Relaxed structures: I4/mmm VNi3(101) on R-3m B6As(10-11)

6 cells of VNi3(101) on 3 of B6As(10-11), with [1-1-1] along [10-1-2]; the film is strained by +0.4% and −4.0% in the plane and +2.1% along its normal. The learned potential PET-MAD placed the film on the substrate, for up to three pairs of terminations. DFT then relaxed up to 6 Å on each side of the interface, with the rest of the substrate held and the rest of the film rigid, and the same atoms of each slab alone.

The interface (24 As, 144 B, 72 Ni and 24 V atoms), relaxed in r2SCAN+rVV10:
264
Lattice="7.0838 5.0061 0 -8.8486 5.0061 0 0 0 44.8" pbc="T T F"
As -4.587 4.26 6.707
As 0.724 4.26 6.707
As -2.814 9.266 6.707
B -1.94 2.381 7.571
B 3.371 2.381 7.571
B -0.167 7.388 7.571
B -6.838 6.424 7.654
B -1.527 6.423 7.654
B 3.784 6.423 7.654
B -3.493 3.082 7.985
B 1.818 3.082 7.985
B -5.332 5.69 7.986
B -0.021 5.69 7.986
B 5.289 5.69 7.986
B -1.72 8.088 7.985
B 0.895 1.801 8.938
B -0.822 1.944 8.854
B -1.983 3.584 8.854
B 3.328 3.584 8.854
B -6.852 5.248 8.94
B -1.541 5.248 8.94
B 3.769 5.248 8.94
B -2.643 6.807 8.938
B 2.668 6.807 8.938
B -4.359 6.951 8.854
B 0.951 6.951 8.854
B -0.21 8.59 8.854
B -3.434 3.042 9.753
B 1.877 3.042 9.753
B -5.353 5.763 9.753
B -0.042 5.763 9.753
B 5.268 5.763 9.753
B -1.661 8.048 9.753
B -1.876 2.43 10.214
B 3.435 2.43 10.214
B -0.103 7.436 10.214
B 1.99 1.407 10.438
B -1.548 6.413 10.438
B 3.763 6.413 10.438
As -4.414 4.388 10.84
As 0.897 4.388 10.84
As 6.207 4.388 10.84
As -0.882 3.13 11.797
As 4.429 3.13 11.797
As 0.891 8.136 11.797
B 1.575 1.113 12.158
B -1.962 6.119 12.158
B 3.348 6.119 12.158
B 0.111 0.078 12.411
B -3.427 5.085 12.411
B 1.884 5.084 12.411
B 0.074 1.746 12.869
B -7.178 4.493 12.869
B -1.868 4.493 12.869
B 3.443 4.493 12.869
B -3.464 6.752 12.869
B 1.847 6.752 12.869
B -3.735 2.276 13.659
B 1.575 2.276 13.659
B -6.177 5.731 13.659
B -0.866 5.731 13.659
B 4.444 5.731 13.659
B -1.962 7.282 13.659
B -0.89 0.533 13.808
B -3.332 3.989 13.808
B 1.979 3.989 13.808
B -4.428 5.54 13.808
B 0.883 5.54 13.808
B -1.559 8.995 13.808
B 0.111 1.772 14.598
B -7.142 4.519 14.598
B -1.831 4.519 14.598
B 3.48 4.519 14.598
B -3.427 6.778 14.598
B 1.884 6.778 14.598
B 1.67 1.18 15.056
B -1.868 6.186 15.056
B 3.443 6.186 15.056
B 0.206 0.145 15.309
B -3.332 5.152 15.309
B 1.979 5.151 15.309
As -0.875 3.135 15.67
As 4.436 3.135 15.67
As 0.898 8.141 15.67
As -2.655 1.877 16.644
As 2.656 1.877 16.644
As -0.882 6.883 16.644
B -3.735 4.867 17.005
B 1.575 4.866 17.005
B 6.886 4.866 17.005
B -5.2 3.832 17.258
B 0.111 3.831 17.258
B 5.422 3.831 17.258
B -3.641 3.24 17.716
B 1.67 3.24 17.716
B -5.237 5.499 17.716
B 0.074 5.499 17.716
B 5.385 5.499 17.716
B -1.868 8.246 17.716
B -0.198 1.023 18.506
B -2.639 4.478 18.506
B 2.671 4.478 18.506
B -3.735 6.029 18.506
B 1.575 6.029 18.506
B -0.866 9.484 18.506
B 0.206 2.736 18.655
B -6.201 4.287 18.655
B -0.89 4.287 18.655
B 4.42 4.287 18.655
B -3.332 7.742 18.655
B 1.979 7.742 18.655
B -3.604 3.266 19.445
B 1.707 3.266 19.445
B -5.2 5.525 19.445
B 0.111 5.525 19.445
B 5.422 5.525 19.445
B -1.831 8.272 19.445
B -3.641 4.934 19.903
B 1.67 4.933 19.903
B 6.981 4.933 19.903
B -5.105 3.898 20.156
B 0.206 3.898 20.156
B 5.517 3.898 20.156
As -2.642 1.89 20.508
As -6.18 6.883 20.489
As -0.885 6.884 20.516
As -7.963 5.628 21.48
As -2.648 5.623 21.503
As 2.664 5.64 21.468
B -5.534 3.614 21.853
B -0.207 3.588 21.852
B -3.719 8.613 21.869
B -5.171 7.576 22.045
B -1.67 2.571 22.108
B 0.075 7.575 22.121
B 3.615 4.243 22.514
B 1.669 6.989 22.546
B -0.109 1.955 22.554
B -1.693 4.246 22.581
B -7.045 4.256 22.59
B -3.623 6.98 22.599
B 0.877 3.176 23.328
B -4.421 3.264 23.323
B -5.516 4.777 23.335
B 2.609 3.011 23.374
B -0.193 4.715 23.397
B 5.091 4.755 23.387
B -5.134 6.466 23.413
B -1.576 1.444 23.487
B -2.686 3.046 23.475
B 0.222 6.464 23.482
B -0.901 8.063 23.527
B -2.685 8.245 23.472
B 3.592 4.24 24.212
B -0.061 1.926 24.296
B -1.676 4.23 24.332
B -6.967 4.313 24.342
B -3.667 6.983 24.346
B 1.722 7.043 24.26
B -5.388 3.719 24.743
B 3.56 2.608 24.789
B -0.114 3.568 24.822
B -1.617 2.558 24.922
B 5.056 3.663 24.923
B 0.258 7.671 24.956
As 2.639 5.595 25.285
As -7.997 5.602 25.571
As -2.597 5.609 25.555
V 0.099 5.502 25.764
V -1.778 8.045 25.822
V 1.463 3.518 26.439
V 4.839 6.143 26.515
V -4.949 2.834 26.57
V -4.578 6.927 26.615
Ni -0.947 3.178 27.028
Ni 5.441 3.927 27.09
Ni -0.099 7.394 27.185
Ni -3.805 4.732 27.301
Ni -6.74 6.414 27.301
Ni 2.587 5.522 27.479
Ni -0.26 0.893 27.834
Ni -2.398 6.7 27.869
Ni -3.162 2.53 28.084
Ni 3.274 3.361 28.145
Ni -6.087 4.272 28.081
Ni 0.221 5.147 28.07
Ni 0.926 2.925 28.78
Ni -1.371 8.758 28.761
Ni -1.976 4.498 28.896
Ni 4.547 5.343 28.881
Ni -4.881 6.208 28.904
Ni 1.574 7.073 28.937
V -1.269 2.351 29.564
V -0.743 6.595 29.647
V -3.591 8.177 29.566
V -4.279 4.037 29.663
V 2.173 4.872 29.722
V -7.229 5.742 29.652
Ni 6.428 5.211 30.411
Ni -3.015 6.041 30.438
Ni 0.481 8.581 30.441
Ni 2.871 2.705 30.451
Ni -0.093 4.392 30.453
Ni 3.484 6.865 30.454
Ni 0.557 2.204 31.215
Ni -2.368 3.856 31.242
Ni 4.127 4.679 31.231
Ni -1.802 8.048 31.237
Ni -5.339 5.534 31.25
Ni 1.146 6.383 31.261
Ni -1.743 1.684 32.048
Ni -4.692 3.352 32.048
Ni 1.799 4.187 32.048
Ni -7.642 5.021 32.048
Ni -1.151 5.855 32.048
Ni -4.1 7.524 32.048
V 2.442 2.014 32.842
V -0.508 3.683 32.842
V 5.984 4.517 32.842
V -3.457 5.352 32.842
V 3.034 6.186 32.842
V 0.085 7.855 32.842
Ni 0.137 1.51 33.61
Ni -2.813 3.178 33.61
Ni 3.679 4.013 33.61
Ni -5.762 4.847 33.61
Ni 0.729 5.681 33.61
Ni -2.22 7.35 33.61
Ni 1.367 3.497 34.412
Ni -1.582 5.166 34.412
Ni 4.909 6 34.412
Ni -4.532 6.834 34.412
Ni 1.96 7.669 34.412
Ni -0.99 9.337 34.412
Ni -0.937 2.981 35.18
Ni -3.886 4.65 35.18
Ni 2.605 5.484 35.18
Ni -6.836 6.318 35.18
Ni -0.345 7.153 35.18
Ni -3.294 8.822 35.18
V -0.291 0.823 36.058
V -3.241 2.491 36.058
V 3.25 3.326 36.058
V -6.191 4.16 36.058
V 0.301 4.995 36.058
V -2.649 6.663 36.058
Ni 0.941 2.798 36.755
Ni -2.009 4.466 36.755
Ni 4.482 5.301 36.755
Ni -4.959 6.135 36.755
Ni 1.533 6.969 36.755
Ni -1.417 8.638 36.755
Ni -1.369 2.304 37.585
Ni -4.319 3.972 37.585
Ni 2.173 4.807 37.585
Ni -7.268 5.641 37.585
Ni -0.777 6.475 37.585
Ni -3.726 8.144 37.585
Ni 2.828 2.622 38.218
Ni -0.121 4.291 38.218
Ni 6.37 5.125 38.218
Ni -3.071 5.959 38.218
Ni 3.421 6.794 38.218
Ni 0.471 8.462 38.218

The strained slab of I4/mmm VNi3(101) alone (72 Ni and 24 V atoms), relaxed in r2SCAN+rVV10:
96
Lattice="7.0838 5.0061 0 -8.8486 5.0061 0 0 0 25.6" pbc="T T F"
V 1.381 3.503 6.996
V -1.568 5.171 6.996
V 4.923 6.006 6.996
V -4.518 6.84 6.996
V 1.974 7.674 6.996
V -0.976 9.343 6.996
Ni -0.858 3.052 7.573
Ni -3.807 4.721 7.573
Ni 2.684 5.555 7.573
Ni -6.757 6.39 7.573
Ni -0.265 7.224 7.573
Ni -3.215 8.893 7.573
Ni -0.22 0.878 8.39
Ni -3.169 2.546 8.39
Ni 3.322 3.381 8.39
Ni -6.119 4.215 8.39
Ni 0.373 5.049 8.39
Ni -2.577 6.718 8.39
Ni 1.006 2.844 9.213
Ni -1.944 4.513 9.213
Ni 4.548 5.347 9.213
Ni -4.893 6.181 9.213
Ni 1.598 7.016 9.213
Ni -1.351 8.684 9.213
V -1.3 2.336 10.039
V -4.25 4.005 10.039
V 2.241 4.839 10.039
V -7.199 5.673 10.039
V -0.708 6.508 10.039
V -3.658 8.176 10.039
Ni 2.883 2.665 10.808
Ni -0.066 4.334 10.808
Ni 6.425 5.168 10.808
Ni -3.016 6.002 10.808
Ni 3.476 6.837 10.808
Ni 0.526 8.505 10.808
Ni 0.576 2.149 11.6
Ni -2.374 3.818 11.6
Ni 4.118 4.652 11.6
Ni -5.323 5.487 11.6
Ni 1.168 6.321 11.6
Ni -1.781 7.99 11.6
Ni -1.731 1.64 12.419
Ni -4.68 3.308 12.419
Ni 1.811 4.143 12.419
Ni -7.63 4.977 12.419
Ni -1.138 5.811 12.419
Ni -4.088 7.48 12.419
V 2.454 1.97 13.213
V -0.496 3.639 13.213
V 5.996 4.473 13.213
V -3.445 5.308 13.213
V 3.046 6.142 13.213
V 0.097 7.811 13.213
Ni 0.149 1.466 13.981
Ni -2.8 3.134 13.981
Ni 3.691 3.969 13.981
Ni -5.75 4.803 13.981
Ni 0.742 5.637 13.981
Ni -2.208 7.306 13.981
Ni 1.379 3.453 14.782
Ni -1.57 5.122 14.782
Ni 4.921 5.956 14.782
Ni -4.52 6.79 14.782
Ni 1.972 7.625 14.782
Ni -0.978 9.293 14.782
Ni -0.925 2.937 15.55
Ni -3.874 4.606 15.55
Ni 2.617 5.44 15.55
Ni -6.824 6.274 15.55
Ni -0.332 7.109 15.55
Ni -3.282 8.777 15.55
V -0.279 0.779 16.428
V -3.229 2.447 16.428
V 3.263 3.282 16.428
V -6.178 4.116 16.428
V 0.313 4.95 16.428
V -2.636 6.619 16.428
Ni 0.953 2.754 17.125
Ni -1.997 4.422 17.125
Ni 4.495 5.257 17.125
Ni -4.946 6.091 17.125
Ni 1.545 6.925 17.125
Ni -1.404 8.594 17.125
Ni -1.357 2.259 17.956
Ni -4.307 3.928 17.956
Ni 2.185 4.762 17.956
Ni -7.256 5.597 17.956
Ni -0.765 6.431 17.956
Ni -3.714 8.1 17.956
Ni 2.84 2.578 18.588
Ni -0.109 4.247 18.588
Ni 6.382 5.081 18.588
Ni -3.059 5.915 18.588
Ni 3.433 6.75 18.588
Ni 0.483 8.418 18.588

The interface (24 As, 144 B, 72 Ni and 24 V atoms), relaxed in r2SCAN+rVV10:
264
Lattice="7.0838 5.0061 0 -8.8486 5.0061 0 0 0 44.8" pbc="T T F"
As -4.587 4.26 6.675
As 0.724 4.26 6.675
As -2.814 9.266 6.675
B -1.94 2.381 7.539
B 3.371 2.381 7.539
B -0.167 7.388 7.539
B -6.838 6.424 7.622
B -1.527 6.423 7.622
B 3.784 6.423 7.622
B -3.493 3.082 7.953
B 1.818 3.082 7.953
B -5.332 5.69 7.954
B -0.021 5.69 7.954
B 5.289 5.69 7.954
B -1.72 8.088 7.953
B -0.822 1.944 8.822
B -1.983 3.584 8.822
B 3.328 3.584 8.822
B -4.359 6.951 8.822
B 0.951 6.951 8.822
B -0.21 8.59 8.822
B 0.895 1.801 8.906
B -6.852 5.248 8.908
B -1.541 5.248 8.908
B 3.769 5.248 8.908
B -2.643 6.807 8.906
B 2.668 6.807 8.906
B -3.434 3.042 9.721
B 1.877 3.042 9.721
B -5.353 5.763 9.721
B -0.042 5.763 9.721
B 5.268 5.763 9.721
B -1.661 8.048 9.721
B -1.876 2.43 10.182
B 3.435 2.43 10.182
B -0.103 7.436 10.182
B 1.99 1.407 10.406
B -1.548 6.413 10.406
B 3.763 6.413 10.406
As -4.414 4.388 10.808
As 0.897 4.388 10.808
As 6.207 4.388 10.808
As -0.882 3.13 11.766
As 4.429 3.13 11.766
As 0.891 8.136 11.766
B 1.575 1.113 12.126
B -1.962 6.119 12.126
B 3.348 6.119 12.126
B 0.111 0.078 12.38
B -3.427 5.085 12.38
B 1.884 5.084 12.38
B 0.074 1.746 12.838
B -7.178 4.493 12.838
B -1.868 4.493 12.838
B 3.443 4.493 12.838
B -3.464 6.752 12.838
B 1.847 6.752 12.838
B -3.735 2.276 13.628
B 1.575 2.276 13.628
B -6.177 5.731 13.628
B -0.866 5.731 13.628
B 4.444 5.731 13.628
B -1.962 7.282 13.628
B -0.89 0.533 13.776
B -3.332 3.989 13.776
B 1.979 3.989 13.776
B -4.428 5.54 13.776
B 0.883 5.54 13.776
B -1.559 8.995 13.776
B 0.111 1.772 14.566
B -7.142 4.519 14.566
B -1.831 4.519 14.566
B 3.48 4.519 14.566
B -3.427 6.778 14.566
B 1.884 6.778 14.566
B 1.67 1.18 15.024
B -1.868 6.186 15.024
B 3.443 6.186 15.024
B 0.206 0.145 15.278
B -3.332 5.152 15.278
B 1.979 5.151 15.278
As -0.875 3.135 15.638
As 4.436 3.135 15.638
As 0.898 8.141 15.638
As -2.655 1.877 16.612
As 2.656 1.877 16.612
As -0.882 6.883 16.612
B -3.735 4.867 16.973
B 1.575 4.866 16.973
B 6.886 4.866 16.973
B -5.2 3.832 17.226
B 0.111 3.831 17.226
B 5.422 3.831 17.226
B -3.641 3.24 17.684
B 1.67 3.24 17.684
B -5.237 5.499 17.684
B 0.074 5.499 17.684
B 5.385 5.499 17.684
B -1.868 8.246 17.684
B -0.198 1.023 18.474
B -2.639 4.478 18.474
B 2.671 4.478 18.474
B -3.735 6.029 18.474
B 1.575 6.029 18.474
B -0.866 9.484 18.474
B 0.206 2.736 18.623
B -6.201 4.287 18.623
B -0.89 4.287 18.623
B 4.42 4.287 18.623
B -3.332 7.742 18.623
B 1.979 7.742 18.623
B -3.604 3.266 19.413
B 1.707 3.266 19.413
B -5.2 5.525 19.413
B 0.111 5.525 19.413
B 5.422 5.525 19.413
B -1.831 8.272 19.413
B -3.641 4.934 19.871
B 1.67 4.933 19.871
B 6.981 4.933 19.871
B -5.105 3.898 20.124
B 0.206 3.898 20.124
B 5.517 3.898 20.124
As -2.649 1.885 20.474
As 2.669 1.886 20.475
As -0.873 6.884 20.473
As -7.957 5.633 21.439
As -2.644 5.631 21.451
As 2.665 5.623 21.459
B -5.507 3.594 21.811
B -0.208 3.621 21.839
B -3.741 8.607 21.833
B -1.671 2.596 22.052
B -5.195 7.578 22.062
B 0.116 7.56 22.055
B -0.096 1.982 22.51
B -7.016 4.231 22.489
B -3.629 6.974 22.529
B 1.676 6.975 22.528
B 3.604 4.242 22.551
B -1.7 4.269 22.554
B -4.426 3.226 23.326
B 5.116 4.731 23.34
B -5.503 4.754 23.298
B -2.649 8.204 23.347
B -1.575 1.453 23.394
B 2.634 3.021 23.433
B -2.695 3.08 23.427
B 0.871 3.226 23.362
B -0.21 4.761 23.384
B -5.076 6.437 23.421
B -0.908 8.025 23.425
B 0.206 6.467 23.463
B -0.084 1.978 24.224
B -6.985 4.256 24.188
B 3.635 4.231 24.305
B -1.677 4.28 24.323
B -3.567 6.941 24.267
B 1.695 7.012 24.262
B -5.432 3.715 24.706
B -1.675 2.558 24.782
B -3.65 8.587 24.824
B -0.128 3.626 24.851
B -5.124 7.542 24.869
B 0.141 7.639 24.885
As -7.91 5.62 25.278
Ni 4.928 5.54 25.423
Ni 1.901 3.446 25.529
As -2.495 5.726 25.533
As 2.539 5.658 25.536
Ni -2.267 8.903 26.344
Ni -5.956 6.347 26.368
Ni -0.935 2.253 26.528
Ni 1.582 7.902 26.465
Ni -0.664 6.983 26.746
Ni 4.256 3.296 27.005
Ni 0.161 4.311 26.964
Ni -4.029 4.822 27.084
Ni 3.75 6.679 27.208
Ni 0.741 0.729 27.445
V -2.809 6.859 27.844
V 1.896 2.821 27.877
V -2.128 3.654 27.92
V -6.337 4.312 27.943
V 5.523 5.264 27.913
V 1.379 6.053 27.94
Ni 3.21 4.766 28.732
Ni -0.968 5.581 28.724
Ni -5.129 6.412 28.664
Ni -1.527 8.8 28.727
Ni -4.473 3.067 28.753
Ni -0.333 2.303 28.85
Ni -3.847 8.375 29.449
Ni -2.63 1.762 29.544
Ni 0.898 4.282 29.518
Ni -3.28 5.094 29.512
Ni 0.312 7.519 29.515
Ni -7.37 5.914 29.622
Ni 2.735 2.92 30.319
Ni -1.411 3.779 30.347
Ni -5.534 4.567 30.319
Ni 6.276 5.378 30.317
Ni 2.162 6.244 30.349
Ni -1.999 7.06 30.328
V 0.432 2.416 31.14
V -3.691 3.247 31.111
V 3.988 4.903 31.109
V -0.157 5.747 31.126
V -4.3 6.582 31.092
V -0.744 9.067 31.11
Ni -1.871 1.906 31.919
Ni 1.671 4.409 31.919
Ni -2.46 5.243 31.919
Ni -6.59 6.078 31.919
Ni 1.082 7.746 31.919
Ni -3.048 8.581 31.919
Ni -0.025 0.572 32.721
Ni 3.517 3.075 32.721
Ni -0.614 3.909 32.721
Ni -4.744 4.744 32.721
Ni 2.928 6.412 32.721
Ni -1.202 7.247 32.721
Ni 1.233 2.573 33.508
Ni -2.897 3.408 33.508
Ni -7.027 4.242 33.508
Ni 4.775 5.076 33.508
Ni 0.645 5.911 33.508
Ni -3.485 6.745 33.508
V -1.062 2.075 34.283
V 2.48 4.578 34.283
V -1.65 5.413 34.283
V -5.781 6.247 34.283
V 1.891 7.916 34.283
V -2.239 8.75 34.283
Ni 0.766 0.742 35.091
Ni 4.308 3.245 35.091
Ni 0.178 4.08 35.091
Ni -3.952 4.914 35.091
Ni 3.72 6.583 35.091
Ni -0.411 7.417 35.091
Ni 2.008 2.738 35.892
Ni -2.123 3.572 35.892
Ni -6.253 4.406 35.892
Ni 5.549 5.241 35.892
Ni 1.419 6.075 35.892
Ni -2.711 6.909 35.892
Ni -0.267 2.241 36.706
Ni -4.397 3.075 36.706
Ni 3.275 4.744 36.706
Ni -0.855 5.578 36.706
Ni -4.986 6.413 36.706
Ni -1.444 8.916 36.706
V -2.582 1.739 37.448
V 0.959 4.242 37.448
V -3.171 5.076 37.448
V -7.301 5.911 37.448
V 0.371 7.579 37.448
V -3.759 8.414 37.448
Ni 2.743 2.894 38.191
Ni -1.387 3.728 38.191
Ni -5.518 4.562 38.191
Ni 6.285 5.397 38.191
Ni 2.155 6.231 38.191
Ni -1.976 7.066 38.191

The strained slab of I4/mmm VNi3(101) alone (72 Ni and 24 V atoms), relaxed in r2SCAN+rVV10:
96
Lattice="7.0838 5.0061 0 -8.8486 5.0061 0 0 0 25.6" pbc="T T F"
Ni -1.078 2.087 6.889
Ni 2.463 4.59 6.888
Ni -1.669 5.423 6.888
Ni -5.798 6.255 6.888
Ni 1.874 7.927 6.889
Ni -2.257 8.759 6.888
Ni 0.774 0.726 7.697
Ni 4.315 3.23 7.697
Ni 0.187 4.067 7.697
Ni -3.944 4.899 7.698
Ni 3.729 6.569 7.697
Ni -0.402 7.401 7.697
V 1.981 2.726 8.346
V -2.148 3.561 8.348
V -6.278 4.394 8.348
V 5.524 5.229 8.347
V 1.395 6.065 8.349
V -2.737 6.898 8.348
Ni -0.318 2.23 9.243
Ni -4.448 3.064 9.244
Ni 3.223 4.733 9.243
Ni -0.907 5.568 9.245
Ni -5.038 6.402 9.243
Ni -1.495 8.905 9.244
Ni -2.612 1.726 10.033
Ni 0.93 4.229 10.034
Ni -3.2 5.064 10.034
Ni -7.33 5.898 10.034
Ni 0.342 7.566 10.034
Ni -3.788 8.401 10.033
Ni 2.768 2.894 10.816
Ni -1.362 3.728 10.816
Ni -5.493 4.563 10.816
Ni 6.309 5.397 10.816
Ni 2.18 6.231 10.816
Ni -1.951 7.066 10.816
V 0.468 2.394 11.594
V -3.662 3.228 11.594
V 4.01 4.897 11.594
V -0.121 5.731 11.594
V -4.251 6.566 11.594
V -0.709 9.069 11.594
Ni -1.833 1.897 12.405
Ni 1.708 4.4 12.405
Ni -2.422 5.234 12.405
Ni -6.552 6.069 12.405
Ni 1.12 7.737 12.405
Ni -3.01 8.572 12.405
Ni 0.013 0.563 13.207
Ni 3.554 3.066 13.207
Ni -0.576 3.9 13.207
Ni -4.706 4.735 13.207
Ni 2.966 6.403 13.207
Ni -1.164 7.238 13.207
Ni 1.271 2.564 13.994
Ni -2.859 3.399 13.994
Ni -6.989 4.233 13.994
Ni 4.813 5.067 13.994
Ni 0.683 5.902 13.994
Ni -3.447 6.736 13.994
V -1.024 2.066 14.769
V 2.517 4.569 14.769
V -1.613 5.404 14.769
V -5.743 6.238 14.769
V 1.929 7.907 14.769
V -2.201 8.741 14.769
Ni 0.804 0.733 15.576
Ni 4.346 3.236 15.576
Ni 0.216 4.071 15.576
Ni -3.915 4.905 15.576
Ni 3.757 6.573 15.576
Ni -0.373 7.408 15.576
Ni 2.045 2.729 16.378
Ni -2.085 3.563 16.378
Ni -6.215 4.397 16.378
Ni 5.587 5.232 16.378
Ni 1.457 6.066 16.378
Ni -2.673 6.9 16.378
Ni -0.229 2.232 17.192
Ni -4.359 3.066 17.192
Ni 3.312 4.735 17.192
Ni -0.818 5.569 17.192
Ni -4.948 6.404 17.192
Ni -1.406 8.906 17.192
V -2.545 1.73 17.934
V 0.997 4.233 17.934
V -3.133 5.067 17.934
V -7.263 5.902 17.934
V 0.409 7.57 17.934
V -3.721 8.405 17.934
Ni 2.781 2.885 18.677
Ni -1.349 3.719 18.677
Ni -5.48 4.553 18.677
Ni 6.322 5.388 18.677
Ni 2.192 6.222 18.677
Ni -1.938 7.056 18.677
